Relaxed crystal structures

CaFe3Al9 (C2/m), relaxed in r2SCAN:
{"group": "C2/m", "cell": {"a": 5.023, "b": 12.634, "c": 6.683, "beta": 110.87}, "sites": [["Ca", "2a", 0, 0, 0], ["Fe", "2d", 0, 0.5, 0.5], ["Fe", "4e", 0.25, 0.25, 0], ["Al", "2c", 0, 0, 0.5], ["Al", "8j", 0.0955, 0.3853, 0.2181], ["Al", "8j", 0.1714, 0.177, 0.3384]]}

PrCoSb2 (P4/nmm), relaxed in r2SCAN:
{"group": "P4/nmm", "origin": 2, "cell": {"a": 4.399, "c": 9.953}, "sites": [["Pr", "2c", 0.25, 0.25, 0.2403], ["Co", "2a", 0.75, 0.25, 0], ["Sb", "2b", 0.75, 0.25, 0.5], ["Sb", "2c", 0.25, 0.25, 0.8696]]}

YCoSb2 (P4/nmm), relaxed in r2SCAN:
{"group": "P4/nmm", "origin": 2, "cell": {"a": 4.337, "c": 9.475}, "sites": [["Y", "2c", 0.25, 0.25, 0.2379], ["Co", "2a", 0.75, 0.25, 0], ["Sb", "2b", 0.75, 0.25, 0.5], ["Sb", "2c", 0.25, 0.25, 0.8608]]}

MnFe5Al6 (P4/mmm), relaxed in r2SCAN:
{"group": "P4/mmm", "cell": {"a": 2.64, "c": 22.301}, "sites": [["Mn", "1a", 0, 0, 0], ["Fe", "2g", 0, 0, 0.1681], ["Fe", "2g", 0, 0, 0.3341], ["Fe", "1b", 0, 0, 0.5], ["Al", "2h", 0.5, 0.5, 0.0845], ["Al", "2h", 0.5, 0.5, 0.2509], ["Al", "2h", 0.5, 0.5, 0.4171]]}
